Relaxed point defects in Hf4N4AsTe (P-1)

Each is one defect in a periodic cell, named by the atoms that it adds and removes. Nearby atoms may have rearranged, and its site needn't be the most stable one. Unless it was free, the lattice is the bulk crystal's, which may come from another functional.

One Te vacancy (As8Hf32N32Te7, charge +2), loosely relaxed in r2SCAN:
79
Lattice="-9.0459 -2.0034 -6.1987 -1.8122 10.0506 6.1925 9.0482 6.0401 -6.2115" pbc="T T T"
N 1.821 4.027 -9.619
N -1.804 4.055 -9.355
N 0.038 6.055 -9.105
N -3.637 2.037 -9.034
Hf -3.747 4.086 -8.49
Hf 0.136 4.068 -8.472
Hf 0.029 8.055 -8.43
Te -5.412 0.85 -6.203
As -5.208 4.747 -6.221
As 1.585 4.717 -6.223
As 1.786 7.264 -6.224
Te -1.814 8.794 -6.212
Te 1.783 11.225 -6.216
As -1.87 12.816 -6.19
Hf 3.575 8.075 -4.063
Hf -7.238 0.021 -4.032
Hf -3.599 -0.011 -3.994
Hf -7.243 4.043 -3.957
Hf -3.749 4.04 -3.961
Hf 3.627 3.966 -3.956
Hf 0.131 4.061 -3.969
Hf -3.659 8.045 -3.993
Hf 7.269 8.032 -3.976
Hf 0.025 8.051 -3.998
Hf -0.023 12.025 -4.008
Hf 3.646 12.087 -4.022
Hf -3.584 12.121 -3.913
N -3.629 2.011 -3.365
N 0.02 2.019 -3.394
N 3.603 6.038 -3.427
N 3.61 10.074 -3.36
N 3.615 14.085 -3.35
N -7.225 2.026 -3.331
N -7.245 6.044 -3.304
N -3.654 6.038 -3.335
N 0.036 6.051 -3.33
N -0.003 10.037 -3.302
N 7.241 10.033 -3.319
N -3.624 10.072 -3.327
N -1.802 4.045 -3.1
N 5.393 8.051 -2.956
N -5.43 -0.012 -2.89
N -9.051 4.026 -2.894
N -1.811 8.02 -2.911
N 1.829 8.066 -2.88
N 1.799 12.075 -2.937
N 5.42 12.063 -2.882
N -5.44 4.022 -2.838
N 1.826 4.018 -2.839
N -5.433 8.052 -2.846
N -1.8 12.067 -2.82
Hf -1.788 2.044 -2.307
Hf -1.836 6.033 -2.28
Hf 1.811 14.067 -2.281
Hf -5.453 1.963 -2.213
Hf 1.773 1.958 -2.202
Hf -9.079 6.034 -2.207
Hf -5.42 6.061 -2.182
Hf 1.835 6.067 -2.244
Hf -5.403 10.048 -2.199
Hf -1.833 10.013 -2.214
Hf 5.391 10.034 -2.245
Hf 1.836 10.068 -2.226
Hf 5.452 14.097 -2.227
As -0.009 1.278 -0.01
Te -3.567 2.837 -0.039
Te 0.058 5.417 -0.025
As -3.618 6.773 -0.015
As -3.591 9.319 -0.004
As 3.649 9.294 -0.009
Te 0.015 10.87 0.003
Te 3.552 13.403 0.002
Hf -1.848 6.016 2.221
Hf -1.83 10.024 2.196
Hf 1.82 10.033 2.23
N -1.819 8.026 2.864
N 1.804 12.038 2.918
N -0.008 10.029 3.329
N -3.617 10.062 3.318

One Te vacancy (As8Hf32N32Te7, charge +1, atomic moments summing to 0.4 μB), loosely relaxed in r2SCAN:
79
Lattice="-9.0459 -2.0034 -6.1987 -1.8122 10.0506 6.1925 9.0482 6.0401 -6.2115" pbc="T T T"
N 1.798 4.026 -9.568
N -1.803 4.049 -9.38
N 0.025 6.049 -9.066
N -3.626 2.037 -9.035
Hf -3.698 4.066 -8.406
Hf 0.088 4.059 -8.396
Hf 0.03 8.063 -8.43
Te -5.434 0.836 -6.203
As 1.713 4.744 -6.218
As -5.347 4.773 -6.219
As 1.825 7.29 -6.218
Te -1.832 8.81 -6.209
Te 1.797 11.266 -6.225
As -1.856 12.815 -6.197
Hf -7.257 0.004 -4.006
Hf -3.596 -0.009 -3.999
Hf -7.225 4.046 -3.985
Hf -3.698 4.031 -4.036
Hf 3.621 3.991 -3.959
Hf 0.086 4.058 -4.032
Hf -3.655 8.046 -3.996
Hf 0.025 8.048 -3.993
Hf 7.267 8.024 -3.956
Hf 3.589 8.05 -4.022
Hf -0.033 12.045 -3.992
Hf 3.646 12.089 -4.014
Hf -3.587 12.121 -3.921
N -3.62 2.011 -3.374
N 0.009 2.022 -3.396
N -3.643 6.031 -3.371
N 3.622 6.033 -3.369
N 3.615 10.067 -3.355
N -7.233 2.024 -3.338
N -7.241 6.045 -3.324
N 0.022 6.045 -3.349
N -0.003 10.044 -3.304
N 7.24 10.035 -3.316
N -3.623 10.072 -3.327
N 3.618 14.087 -3.349
N -1.807 4.039 -3.065
N -5.43 -0.01 -2.895
N -9.048 4.031 -2.909
N -5.419 4.019 -2.888
N 1.803 4.019 -2.88
N -1.813 8.025 -2.905
N 5.407 8.039 -2.905
N 1.822 8.058 -2.868
N 1.802 12.08 -2.93
N 5.423 12.063 -2.882
N -5.428 8.051 -2.849
N -1.806 12.068 -2.818
Hf -1.79 2.046 -2.298
Hf -1.836 6.026 -2.287
Hf 1.8 14.078 -2.266
Hf -5.444 1.978 -2.236
Hf 1.77 1.977 -2.221
Hf -9.073 6.038 -2.227
Hf -5.406 6.046 -2.214
Hf 1.829 6.051 -2.238
Hf -1.836 10.021 -2.213
Hf 5.395 10.033 -2.236
Hf -5.403 10.058 -2.201
Hf 1.834 10.07 -2.231
Hf 5.456 14.098 -2.236
As 0.001 1.277 -0.002
Te -3.581 2.782 -0.025
Te 0.02 5.334 -0.029
As -3.628 6.764 -0.019
As -3.599 9.319 -0.006
As 3.628 9.319 -0.007
Te 0.017 10.886 -0.003
Te 3.588 13.377 0.001
Hf -1.845 6.014 2.215
Hf -1.833 10.035 2.187
Hf 1.826 10.044 2.226
N -1.818 8.03 2.848
N 1.807 12.048 2.912
N -0.007 10.038 3.317
N -3.617 10.064 3.316

One interstitial Hf atom (As8Hf33N32Te8, charge +2), relaxed in r2SCAN:
81
Lattice="-9.0459 -2.0034 -6.1987 -1.8122 10.0506 6.1925 9.0482 6.0401 -6.2115" pbc="T T T"
N 1.809 4.039 -9.582
N -1.816 4.025 -9.542
N -3.621 1.978 -9.186
N 3.605 6.026 -9.088
N 0.002 6.055 -9.041
Hf -3.632 3.951 -8.489
Hf 0.065 4.032 -8.441
Hf 0.035 8.08 -8.433
Te 1.843 11.292 -6.268
Te -5.404 0.924 -6.174
Te -1.881 3.347 -6.207
As -5.562 4.749 -6.22
As 1.777 4.763 -6.217
Hf -3.217 6.029 -6.204
As 1.806 7.319 -6.176
Te -1.888 8.709 -6.214
As -1.823 12.806 -6.238
Te 5.437 8.711 -6.135
Hf 3.647 12.133 -4.063
Hf -7.254 0.01 -3.99
Hf -3.59 -0.006 -3.968
Hf -7.215 4.031 -3.954
Hf 0.037 4.012 -3.979
Hf 3.596 3.967 -4.031
Hf 0.048 8.054 -3.971
Hf -3.572 12.081 -4.035
Hf -0.025 12.08 -4.049
Hf -3.613 3.91 -3.916
Hf 3.595 8.039 -3.936
Hf 7.266 8.04 -3.907
Hf -3.618 8.121 -3.941
N -3.543 6.026 -3.699
N -0.011 6.035 -3.363
N 3.63 6.019 -3.394
N 0.006 10.066 -3.352
N 3.628 10.086 -3.376
N -7.234 2.021 -3.298
N 0.004 2.01 -3.312
N -7.213 6.048 -3.329
N -3.588 10.123 -3.288
N 7.237 10.076 -3.341
N 3.614 14.101 -3.339
N -3.605 1.935 -3.198
N 1.807 12.101 -2.983
N 5.444 12.128 -2.985
N -9.046 4.041 -2.905
N 1.812 4.008 -2.901
N -1.801 8.062 -2.865
N 1.817 8.057 -2.852
N -1.784 12.083 -2.898
N -5.397 4.006 -2.844
N -1.817 4.003 -2.848
N -5.399 8.065 -2.847
N 5.485 8.047 -2.543
Hf -5.394 6.036 -2.289
Hf -1.824 6.039 -2.303
Hf 1.828 6.017 -2.269
Hf 1.825 10.124 -2.28
Hf 5.413 10.138 -2.293
Hf 1.788 14.082 -2.253
Hf -5.458 1.956 -2.162
Hf -1.757 1.975 -2.16
Hf 1.781 1.988 -2.184
Hf -9.062 6.053 -2.233
Hf -5.393 10.091 -2.196
Hf -1.809 10.07 -2.205
Hf 5.471 14.093 -2.25
As -3.624 6.767 -0.086
Te 3.629 13.16 -0.052
As 0.026 1.257 0.033
Te 0.034 5.288 -0.036
As -3.594 9.315 -0.008
As 3.497 9.35 -0.014
Te 0.047 10.919 -0.004
Hf -1.813 6.052 2.154
Hf -1.825 10.042 2.192
Hf 1.827 10.075 2.257
N -1.784 8.046 2.822
N 1.806 12.052 2.939
N -3.589 10.044 3.328
N 0.006 10.05 3.33

One interstitial Hf atom (As8Hf33N32Te8, charge +4), loosely relaxed in r2SCAN:
81
Lattice="-9.0459 -2.0034 -6.1987 -1.8122 10.0506 6.1925 9.0482 6.0401 -6.2115" pbc="T T T"
N -1.816 4.035 -9.563
N 1.807 4.056 -9.59
N -3.62 1.981 -9.192
N 3.603 6.038 -9.067
N 0.008 6.076 -9.07
Hf -3.648 3.942 -8.555
Hf 0.069 4.063 -8.453
Hf 0.041 8.08 -8.436
Te -5.407 0.932 -6.178
Te -1.915 3.361 -6.228
As -5.469 4.772 -6.221
As 1.755 4.754 -6.218
As 1.776 7.307 -6.178
Te -1.927 8.71 -6.216
Te 1.748 11.142 -6.221
As -1.83 12.809 -6.237
Hf -3.141 6.04 -6.067
Te 5.427 8.759 -6.145
Hf 3.586 3.954 -4.051
N -3.195 6.025 -4.066
Hf 3.621 12.132 -4.088
Hf -7.247 0.023 -3.997
Hf -3.602 -0.016 -3.972
Hf 0.06 3.999 -3.982
Hf 3.598 8.05 -3.957
Hf 0.069 8.06 -3.958
Hf 7.259 8.055 -3.953
Hf -3.564 12.092 -4.041
Hf -0.045 12.095 -4.034
Hf -3.618 3.858 -3.861
Hf -7.234 4.05 -3.948
Hf -3.631 8.164 -3.842
N 0.023 6.031 -3.359
N 3.617 6.005 -3.427
N 3.604 10.095 -3.388
N 3.598 14.099 -3.352
N -0.005 2.007 -3.319
N -7.209 2.057 -3.283
N -7.253 6.049 -3.271
N -3.591 10.122 -3.288
N 0 10.068 -3.337
N 7.235 10.083 -3.346
N -3.615 1.938 -3.207
N 1.794 12.106 -2.988
N 5.426 12.12 -3.02
N -9.053 4.042 -2.915
N 1.819 3.993 -2.905
N -1.794 12.094 -2.876
N -1.822 3.992 -2.824
N -5.362 4.093 -2.8
N -5.384 8.007 -2.788
N -1.797 8.071 -2.822
N 1.822 8.058 -2.838
N 5.455 8.052 -2.663
Hf -1.768 6.029 -2.337
Hf 1.84 6.012 -2.27
Hf 1.812 10.134 -2.273
Hf 5.398 10.161 -2.346
Hf 5.446 14.088 -2.26
Hf 1.772 1.975 -2.177
Hf -9.12 6.053 -2.216
Hf -5.418 10.103 -2.178
Hf -1.797 10.086 -2.174
Hf 1.785 14.081 -2.246
Hf -5.468 1.947 -2.134
Hf -1.747 1.956 -2.144
Hf -5.592 6.011 -2.067
As -3.62 6.767 -0.108
Te 3.636 13.147 -0.057
As 0.035 1.258 0.022
Te 0.075 5.301 -0.029
As -3.596 9.313 -0.005
As 3.587 9.32 -0.001
Te 0.079 10.907 0.015
Hf -1.814 6.05 2.131
Hf -1.839 10.033 2.18
Hf 1.816 10.062 2.278
N -1.805 8.041 2.818
N 1.822 12.03 2.951
N -3.604 10.04 3.323
N -0.005 10.046 3.329

One interstitial Hf atom (As8Hf33N32Te8, charge -2), loosely relaxed in r2SCAN:
81
Lattice="-9.0459 -2.0034 -6.1987 -1.8122 10.0506 6.1925 9.0482 6.0401 -6.2115" pbc="T T T"
N 1.818 4.015 -9.519
N -1.829 4.068 -9.486
N 0.005 6.043 -9.092
N -3.623 2.041 -8.689
Hf -3.694 4.132 -8.423
Hf 0.049 4.073 -8.409
Hf 0.008 8.071 -8.446
Te 5.412 8.281 -6.272
Te -5.454 -0.385 -6.221
Hf -3.614 2.004 -6.201
As -5.435 3.966 -6.185
Te -1.795 4.403 -6.175
As 1.841 4.707 -6.163
As 1.788 7.258 -6.216
Te -1.739 8.902 -6.194
Te 1.749 11.2 -6.225
As -1.771 12.846 -6.203
Hf -3.672 8.039 -4.054
Hf -7.276 -0.056 -3.99
Hf -3.532 -0.116 -3.981
Hf -7.178 4.014 -3.992
Hf 3.556 8.055 -4.009
Hf 7.24 8.05 -3.997
Hf 0.003 12.036 -3.973
Hf 3.701 12.065 -4.044
Hf 3.596 4.016 -3.882
Hf -3.675 4.072 -3.94
Hf 0.031 4.107 -3.912
Hf 0.008 8.05 -3.909
Hf -3.582 12.141 -3.897
N -3.6 1.975 -3.71
N -7.22 1.974 -3.363
N -0.01 2.023 -3.394
N -7.215 6.017 -3.368
N 3.605 6.044 -3.353
N -3.629 10.08 -3.402
N 3.614 10.062 -3.369
N -3.629 6.078 -3.335
N 7.24 10.029 -3.31
N 0 10.057 -3.272
N 3.666 14.008 -3.29
N 0.003 6.055 -3.23
N -5.395 -0.051 -2.915
N -9.037 4.01 -2.937
N -5.408 7.989 -2.872
N 5.391 8.102 -2.932
N 5.444 12.048 -2.851
N 1.817 12.081 -2.91
N -5.409 3.986 -2.805
N -1.833 4.028 -2.843
N 1.827 3.997 -2.808
N -1.821 8.049 -2.84
N 1.823 8.058 -2.796
N -1.816 12.093 -2.842
Hf -5.455 1.925 -2.308
Hf 1.786 1.914 -2.29
Hf -1.78 2.003 -2.32
Hf -9.044 6.016 -2.298
Hf -5.362 9.995 -2.262
Hf -5.366 6.028 -2.153
Hf 1.854 6.038 -2.16
Hf -1.904 6.058 -2.15
Hf 5.357 10.045 -2.177
Hf -1.858 10.052 -2.217
Hf 1.89 10.095 -2.179
Hf 1.817 14.06 -2.225
Hf 5.502 14.056 -2.212
As -0.02 1.31 -0.038
Te -0.002 5.24 0.013
As -3.648 6.205 0.002
As 3.659 9.868 -0.012
As -3.588 10.104 -0.022
Te -0.001 10.814 -0.022
Te 3.645 13.852 0.052
Hf 1.913 10.013 2.143
Hf -1.88 5.975 2.169
Hf -1.845 10.032 2.152
N -1.813 8.012 2.787
N 1.842 12.043 2.836
N 0.006 10.017 3.223
N -3.597 10.025 3.343

One interstitial Hf atom (As8Hf33N32Te8, charge -4), loosely relaxed in r2SCAN:
81
Lattice="-9.0459 -2.0034 -6.1987 -1.8122 10.0506 6.1925 9.0482 6.0401 -6.2115" pbc="T T T"
N -1.819 4.047 -9.454
N 1.798 3.995 -9.517
N 0.017 6.04 -9.092
N -3.613 2.036 -9.005
Hf 0.034 4.056 -8.397
Hf 0.047 8.06 -8.441
Hf -3.696 4.04 -8.341
As -5.447 3.879 -6.188
As 1.873 4.706 -6.183
Te -1.776 4.791 -6.185
As 1.739 7.255 -6.155
Te 5.358 8.295 -6.215
Te -1.738 8.961 -6.174
Te 1.725 11.078 -6.226
As -1.762 12.854 -6.248
Hf -1.79 2.152 -4.823
Hf -3.622 -0.107 -4.099
Hf -3.79 4.106 -4.069
Hf 3.707 12.055 -4.058
Hf -7.259 -0.054 -4.01
Hf -7.174 3.99 -4.021
Hf 0.138 4.189 -3.965
Hf -3.689 8.059 -4.023
Hf -0.006 12.023 -3.979
Hf 3.608 4.001 -3.919
Hf 0.014 8.037 -3.866
Hf 3.556 8.013 -3.94
Hf 7.226 8.024 -3.932
Hf -3.599 12.132 -3.947
N -3.613 1.991 -3.561
N -0.012 2.049 -3.533
N -7.217 1.969 -3.381
N -7.218 6.031 -3.371
N -3.637 10.082 -3.386
N 3.635 10.052 -3.358
N 3.604 6.027 -3.3
N -3.684 6.058 -3.342
N 7.219 10.013 -3.258
N 0.004 10.048 -3.245
N -1.836 3.96 -3.07
N 0.011 6.079 -3.14
N -9.041 3.999 -2.959
N -5.425 -0.06 -2.937
N -1.819 12.076 -2.857
N 1.832 12.083 -2.947
N -5.469 4.006 -2.812
N 1.862 4.006 -2.766
N -5.414 8.044 -2.835
N -1.854 8.023 -2.833
N 5.384 8.038 -2.835
N 5.424 12.069 -2.84
N 1.829 8.057 -2.738
Hf -5.338 1.949 -2.347
Hf 1.689 1.937 -2.3
Hf -9.035 6.008 -2.303
Hf 1.807 14.07 -2.26
Hf 5.484 14.118 -2.297
Hf -5.4 6.032 -2.153
Hf -1.915 5.984 -2.215
Hf -1.89 10.047 -2.208
Hf -5.386 10.062 -2.215
Hf 1.895 10.099 -2.175
Hf -1.776 2.021 -2.109
Hf 1.891 6.013 -2.079
Hf 5.352 10.042 -2.15
Te -7.302 9.336 -0.066
As -3.619 9.938 -0.08
As -0.026 1.316 -0.004
Te -0.1 5.085 0
As -3.65 6.151 -0.006
As 3.644 9.891 0.007
Te 0.04 10.913 -0.04
Te 3.659 13.85 -0.017
Hf -1.775 9.987 2.092
Hf -1.884 5.95 2.186
Hf 1.902 10.054 2.171
N -1.807 7.991 2.77
N -5.386 8.011 2.857
N 1.817 12.054 2.86
N 0.007 10.006 3.217
N -3.594 10.113 3.178

One interstitial Hf atom (As8Hf33N32Te8, charge +3, atomic moments summing to 0.7 μB), relaxed in r2SCAN:
81
Lattice="-9.0459 -2.0034 -6.1987 -1.8122 10.0506 6.1925 9.0482 6.0401 -6.2115" pbc="T T T"
N 1.813 4.042 -9.588
N -1.819 4.022 -9.546
N -3.619 1.976 -9.197
N 3.606 6.027 -9.088
N 0.006 6.056 -9.048
Hf -3.639 3.926 -8.51
Hf 0.077 4.038 -8.448
Hf 0.042 8.074 -8.432
Te 1.845 11.277 -6.274
Te -5.39 0.965 -6.173
Te -1.893 3.376 -6.211
As -5.552 4.749 -6.218
As 1.774 4.76 -6.216
Hf -3.247 6.029 -6.204
As 1.802 7.317 -6.169
Te -1.903 8.681 -6.212
As -1.825 12.805 -6.24
Te 5.435 8.701 -6.125
Hf -0.025 12.083 -4.058
Hf 3.642 12.137 -4.077
Hf -7.249 0.013 -3.997
Hf -3.59 -0.009 -3.966
Hf -7.226 4.026 -3.953
Hf 0.042 4.013 -3.976
Hf 3.589 3.96 -4.042
Hf 0.056 8.051 -3.965
Hf -3.563 12.083 -4.04
Hf -3.621 3.881 -3.9
Hf 3.585 8.039 -3.934
Hf 7.264 8.042 -3.901
Hf -3.624 8.149 -3.919
N -3.529 6.025 -3.746
N -0.008 6.034 -3.354
N 3.63 6.018 -3.398
N 0.007 10.066 -3.357
N 3.627 10.087 -3.377
N -7.232 2.021 -3.291
N 0.005 2.011 -3.313
N -7.214 6.049 -3.332
N -3.586 10.124 -3.278
N 7.235 10.08 -3.339
N 3.615 14.101 -3.342
N -3.603 1.934 -3.188
N 1.807 12.103 -2.993
N 5.445 12.13 -3
N -9.045 4.039 -2.9
N 1.814 4.008 -2.903
N -1.802 8.065 -2.864
N -1.782 12.085 -2.897
N -5.397 4.005 -2.842
N -1.82 4 -2.849
N -5.4 8.068 -2.844
N 1.817 8.057 -2.843
N 5.499 8.048 -2.492
Hf -5.408 6.032 -2.29
Hf -1.83 6.038 -2.31
Hf 1.821 6.011 -2.265
Hf 1.817 10.135 -2.282
Hf 5.409 10.167 -2.313
Hf 1.79 14.08 -2.253
Hf 5.471 14.095 -2.252
Hf -5.461 1.95 -2.15
Hf -1.749 1.971 -2.151
Hf 1.777 1.989 -2.176
Hf -9.063 6.055 -2.23
Hf -5.401 10.095 -2.189
Hf -1.801 10.074 -2.197
As -3.619 6.769 -0.096
Te 3.638 13.119 -0.055
As 0.031 1.256 0.034
Te 0.044 5.277 -0.036
As -3.59 9.316 -0.007
As 3.504 9.342 -0.013
Te 0.055 10.933 -0.001
Hf -1.806 6.056 2.145
Hf -1.826 10.04 2.19
Hf 1.815 10.082 2.26
N -1.782 8.046 2.823
N 1.805 12.054 2.948
N -3.588 10.044 3.328
N 0.008 10.053 3.333

One interstitial Hf atom (As8Hf33N32Te8, charge +1, atomic moments summing to 0.7 μB), loosely relaxed in r2SCAN:
81
Lattice="-9.0459 -2.0034 -6.1987 -1.8122 10.0506 6.1925 9.0482 6.0401 -6.2115" pbc="T T T"
N 1.804 4.034 -9.55
N -1.825 4.04 -9.483
N -3.625 1.976 -9.139
N 3.605 6.027 -9.085
N -0.003 6.056 -9.039
Hf 0.044 8.085 -8.452
Hf -3.681 3.909 -8.438
Hf 0.06 4.043 -8.405
Te -5.411 0.099 -6.195
Te -1.826 3.423 -6.184
As -5.399 4.007 -6.198
As 1.783 4.801 -6.192
Hf -3.711 6.029 -6.206
Te -1.785 8.48 -6.199
As -1.749 12.808 -6.246
As 1.854 7.343 -6.148
Te 5.442 8.734 -6.111
Hf 3.644 12.152 -4.07
Hf -7.27 -0.017 -3.985
Hf -3.581 -0.023 -3.967
Hf -7.18 4.002 -4.015
Hf 0.045 4.037 -3.955
Hf 3.58 3.997 -4.015
Hf -3.645 8.167 -3.974
Hf -3.564 12.128 -4.01
Hf -0.014 12.09 -4.037
Hf -3.66 3.865 -3.931
Hf 0.072 8.049 -3.919
Hf 3.573 8.041 -3.902
Hf 7.234 8.039 -3.856
N -3.605 6.025 -3.785
N -7.193 6.044 -3.423
N 3.622 6.028 -3.366
N 3.626 10.095 -3.391
N -7.216 2.004 -3.334
N 0.003 2.018 -3.329
N 0.009 6.039 -3.297
N -3.581 10.139 -3.336
N 0.025 10.071 -3.337
N 7.226 10.078 -3.31
N -3.614 1.926 -3.211
N 1.83 12.116 -2.97
N 5.439 12.147 -2.958
N -9.026 4.038 -2.931
N -1.827 4.009 -2.863
N -5.4 8.064 -2.878
N -1.807 8.062 -2.879
N -1.779 12.094 -2.893
N -5.407 3.998 -2.828
N 1.824 4.002 -2.848
N 1.838 8.06 -2.761
N 5.429 8.054 -2.416
Hf -5.417 6.037 -2.328
Hf -1.848 6.036 -2.329
Hf -9.029 6.061 -2.291
Hf 5.364 10.191 -2.265
Hf 5.496 14.124 -2.261
Hf -5.464 1.941 -2.155
Hf -1.751 1.981 -2.17
Hf 1.793 1.956 -2.229
Hf 1.858 6.003 -2.177
Hf -5.396 10.077 -2.236
Hf -1.801 10.074 -2.222
Hf 1.853 10.152 -2.237
Hf 1.792 14.104 -2.243
Te -7.206 5.239 -0.076
As -3.629 6.777 -0.102
As -0.038 1.262 0.035
Te -0.043 5.283 -0.036
As -3.536 9.32 -0.037
As 3.619 9.991 -0.025
Te 0.024 11.051 -0.034
Te 3.642 13.79 -0.039
Hf -1.806 6.042 2.167
Hf -1.814 10.051 2.15
Hf 1.862 10.092 2.163
N -1.767 8.051 2.795
N -5.419 8.066 2.869
N 1.819 12.058 2.866
N 0.027 10.044 3.246
N -3.567 10.058 3.3

One interstitial Hf atom (As8Hf33N32Te8, charge -1, atomic moments summing to 0.7 μB), loosely relaxed in r2SCAN:
81
Lattice="-9.0459 -2.0034 -6.1987 -1.8122 10.0506 6.1925 9.0482 6.0401 -6.2115" pbc="T T T"
N 1.817 4.016 -9.519
N -1.835 4.068 -9.481
N 0.005 6.04 -9.093
N -3.627 2.043 -8.63
Hf 0.056 4.071 -8.407
Hf -3.697 4.165 -8.43
Hf 0.006 8.068 -8.443
Te 5.422 8.285 -6.28
Te -5.426 -0.376 -6.22
Hf -3.613 2.008 -6.201
As -5.431 3.931 -6.183
Te -1.804 4.397 -6.177
As 1.847 4.709 -6.16
As 1.789 7.258 -6.222
Te -1.746 8.906 -6.197
Te 1.755 11.198 -6.221
As -1.778 12.848 -6.198
Hf -3.664 8.038 -4.062
Hf -7.282 -0.055 -3.993
Hf -3.529 -0.149 -3.97
Hf -7.19 4.014 -3.986
Hf 3.548 8.057 -4.025
Hf 7.245 8.052 -4.006
Hf 0.004 12.038 -3.976
Hf 3.699 12.063 -4.039
Hf 3.599 4.018 -3.869
Hf -3.679 4.099 -3.929
Hf 0.039 4.105 -3.914
Hf 0.006 8.052 -3.92
Hf -3.579 12.146 -3.895
N -3.597 1.973 -3.769
N -7.222 1.973 -3.363
N -0.007 2.021 -3.397
N -7.216 6.017 -3.36
N 3.606 6.049 -3.35
N -3.632 10.078 -3.403
N 3.614 10.061 -3.373
N -3.63 6.079 -3.329
N 7.24 10.028 -3.313
N -0.002 10.058 -3.275
N 3.665 14.009 -3.274
N 0.003 6.054 -3.234
N -5.39 -0.052 -2.919
N -9.035 4.008 -2.934
N -5.408 7.988 -2.878
N 5.391 8.101 -2.946
N 1.816 12.082 -2.909
N -5.406 3.988 -2.804
N -1.837 4.03 -2.847
N 1.826 3.998 -2.805
N -1.822 8.049 -2.847
N 1.82 8.058 -2.808
N 5.443 12.05 -2.849
N -1.816 12.093 -2.844
Hf -5.459 1.921 -2.311
Hf 1.78 1.914 -2.288
Hf -1.78 2.001 -2.332
Hf -9.044 6.014 -2.288
Hf -5.359 9.968 -2.277
Hf 1.843 6.045 -2.165
Hf 5.357 10.048 -2.183
Hf -1.847 10.052 -2.222
Hf 1.891 10.092 -2.179
Hf 1.811 14.057 -2.215
Hf 5.509 14.053 -2.195
Hf -5.373 6.029 -2.144
Hf -1.899 6.062 -2.145
As -0.026 1.31 -0.042
Te 0.011 5.253 0.013
As -3.647 6.231 0.007
As 3.66 9.843 -0.016
As -3.602 10.14 -0.024
Te -0.009 10.811 -0.022
Te 3.635 13.833 0.061
Hf 1.907 10.008 2.137
Hf -1.882 5.978 2.169
Hf -1.834 10.024 2.156
N -1.812 8.011 2.798
N 1.846 12.04 2.839
N 0.005 10.016 3.226
N -3.598 10.02 3.341

One interstitial Hf atom (As8Hf33N32Te8, charge -3, atomic moments summing to 0.8 μB), loosely relaxed in r2SCAN:
81
Lattice="-9.0459 -2.0034 -6.1987 -1.8122 10.0506 6.1925 9.0482 6.0401 -6.2115" pbc="T T T"
N -1.818 4.047 -9.464
N 1.794 3.997 -9.522
N 0.009 6.04 -9.095
N -3.613 2.037 -9.01
Hf 0.034 4.058 -8.402
Hf 0.037 8.062 -8.445
Hf -3.696 4.041 -8.348
As -5.438 3.876 -6.188
Te -1.782 4.747 -6.182
As 1.873 4.717 -6.186
As 1.77 7.268 -6.173
Te 5.359 8.329 -6.222
Te -1.727 8.953 -6.18
Te 1.728 11.104 -6.221
As -1.792 12.829 -6.244
Hf -1.791 2.173 -4.856
Hf -3.637 -0.11 -4.07
Hf -3.8 4.105 -4.058
Hf 3.7 12.056 -4.051
Hf -7.266 -0.052 -4.01
Hf -7.18 3.992 -4.025
Hf -3.686 8.059 -4.022
Hf -0.012 12.021 -3.978
Hf 3.617 4.01 -3.937
Hf 0.149 4.196 -3.95
Hf 0.015 8.037 -3.87
Hf 3.556 8.017 -3.939
Hf 7.221 8.026 -3.943
Hf -3.598 12.131 -3.948
N -3.613 1.989 -3.57
N -0.013 2.047 -3.534
N -7.215 1.97 -3.377
N -7.219 6.026 -3.374
N -3.636 10.079 -3.376
N 3.63 10.053 -3.355
N 3.656 14.053 -3.353
N 3.606 6.029 -3.303
N -3.677 6.054 -3.339
N 7.217 10.016 -3.265
N 0 10.046 -3.249
N 0.011 6.074 -3.15
N -1.832 3.944 -3.049
N -9.043 4 -2.958
N -5.431 -0.059 -2.931
N 1.824 12.08 -2.94
N -5.47 4.005 -2.812
N 1.866 4.008 -2.782
N -5.416 8.043 -2.836
N -1.848 8.02 -2.825
N 5.389 8.037 -2.837
N -1.823 12.076 -2.846
N 5.42 12.069 -2.841
N 1.827 8.054 -2.739
Hf -5.368 1.949 -2.346
Hf 1.735 1.933 -2.317
Hf -9.033 6.002 -2.297
Hf 1.798 14.062 -2.254
Hf 5.484 14.11 -2.289
Hf -5.402 6.033 -2.151
Hf -1.919 5.99 -2.205
Hf -1.876 10.048 -2.208
Hf 5.352 10.043 -2.153
Hf -5.392 10.065 -2.224
Hf 1.891 10.095 -2.172
Hf -1.753 2.01 -2.093
Hf 1.899 6.018 -2.08
Te -7.283 9.351 -0.056
As -3.638 9.985 -0.068
As -0.04 1.284 -0.015
Te -0.069 5.077 0
As -3.655 6.176 -0.003
As 3.639 9.888 0.005
Te 0.02 10.905 -0.038
Te 3.675 13.832 -0.016
Hf -1.767 9.984 2.107
Hf -1.887 5.954 2.184
Hf 1.91 10.037 2.161
N -1.81 7.994 2.773
N 1.814 12.052 2.845
N 0.011 10.004 3.216
N -3.597 10.118 3.202
